Relaxed structures: MgAg2SnS4

In MgAg2SnS4, every Sn atom was replaced by Si, Ge or Pb. Each began in the structure of MgAg2SnS4, and the atoms and the lattice relaxed within its symmetry.

MgAg2SnS4 (P-42m), relaxed in LDA (Quantum ESPRESSO):
{"group": "P-42m", "cell": {"a": 5.601, "c": 5.705}, "sites": [["Ag", "2e", 0, 0.5, 0], ["Mg", "1b", 0.5, 0.5, 0.5], ["S", "4n", 0.2488, 0.2488, 0.2557], ["Sn", "1c", 0, 0, 0.5]]}

MgAg2SnS4 (P-42m), relaxed in r2SCAN+D3(BJ) (VASP):
{"group": "P-42m", "cell": {"a": 5.613, "c": 5.938}, "sites": [["Ag", "2e", 0, 0.5, 0], ["Mg", "1b", 0.5, 0.5, 0.5], ["S", "4n", 0.2479, 0.2479, 0.2645], ["Sn", "1c", 0, 0, 0.5]]}

MgAg2SiS4 (P-42m), relaxed in LDA (Quantum ESPRESSO):
{"group": "P-42m", "cell": {"a": 5.399, "c": 5.583}, "sites": [["Ag", "2e", 0, 0.5, 0], ["Mg", "1b", 0.5, 0.5, 0.5], ["S", "4n", 0.2271, 0.2271, 0.2773], ["Si", "1c", 0, 0, 0.5]]}

MgAg2GeS4 (P-42m), relaxed in LDA (Quantum ESPRESSO):
{"group": "P-42m", "cell": {"a": 5.469, "c": 5.619}, "sites": [["Ag", "2e", 0, 0.5, 0], ["Ge", "1c", 0, 0, 0.5], ["Mg", "1b", 0.5, 0.5, 0.5], ["S", "4n", 0.2347, 0.2347, 0.2689]]}

MgAg2GeS4 (P-42m), relaxed in r2SCAN+D3(BJ) (VASP):
{"group": "P-42m", "cell": {"a": 5.471, "c": 5.861}, "sites": [["Ag", "2e", 0, 0.5, 0], ["Ge", "1c", 0, 0, 0.5], ["Mg", "1b", 0.5, 0.5, 0.5], ["S", "4n", 0.2336, 0.2336, 0.2768]]}

MgAg2PbS4 (P-42m), relaxed in LDA (Quantum ESPRESSO):
{"group": "P-42m", "cell": {"a": 5.699, "c": 5.691}, "sites": [["Ag", "2e", 0, 0.5, 0], ["Mg", "1b", 0.5, 0.5, 0.5], ["Pb", "1c", 0, 0, 0.5], ["S", "4n", 0.258, 0.258, 0.2438]]}

MgAg2GeS4 (P-42m), held on the lattice of MgAg2SnS4, relaxed in LDA (Quantum ESPRESSO):
{"group": "P-42m", "cell": {"a": 5.601, "c": 5.704}, "sites": [["Ag", "2e", 0, 0.5, 0], ["Ge", "1c", 0, 0, 0.5], ["Mg", "1b", 0.5, 0.5, 0.5], ["S", "4n", 0.2328, 0.2328, 0.2697]]}
